Relaxed crystal structures

CaAgBi2 (P4/nmm), relaxed in r2SCAN+rVV10:
{"group": "P4/nmm", "origin": 2, "cell": {"a": 4.585, "c": 10.193}, "sites": [["Ca", "2c", 0.25, 0.25, 0.242], ["Ag", "2a", 0.75, 0.25, 0], ["Bi", "2b", 0.75, 0.25, 0.5], ["Bi", "2c", 0.25, 0.25, 0.8192]]}

CaMgBi2 (P4/nmm), relaxed in r2SCAN+rVV10:
{"group": "P4/nmm", "origin": 2, "cell": {"a": 4.533, "c": 11.447}, "sites": [["Ca", "2c", 0.25, 0.25, 0.2798], ["Mg", "2a", 0.75, 0.25, 0], ["Bi", "2b", 0.75, 0.25, 0.5], ["Bi", "2c", 0.25, 0.25, 0.8329]]}

HgSnBi2 (Pmmn), relaxed in r2SCAN+rVV10:
{"group": "Pmmn", "origin": 2, "cell": {"a": 3.368, "b": 6.202, "c": 11.178}, "sites": [["Hg", "2a", 0.25, 0.25, 0.1232], ["Sn", "2a", 0.25, 0.25, 0.6246], ["Bi", "2b", 0.25, 0.75, 0.1272], ["Bi", "2b", 0.25, 0.75, 0.6253]]}

Bi2AsTe (R-3m), relaxed in r2SCAN+rVV10:
{"group": "R-3m", "cell": {"a": 4.419, "c": 21.111}, "sites": [["Bi", "6c", 0, 0, 0.2594], ["As", "3a", 0, 0, 0], ["Te", "3b", 0, 0, 0.5]]}
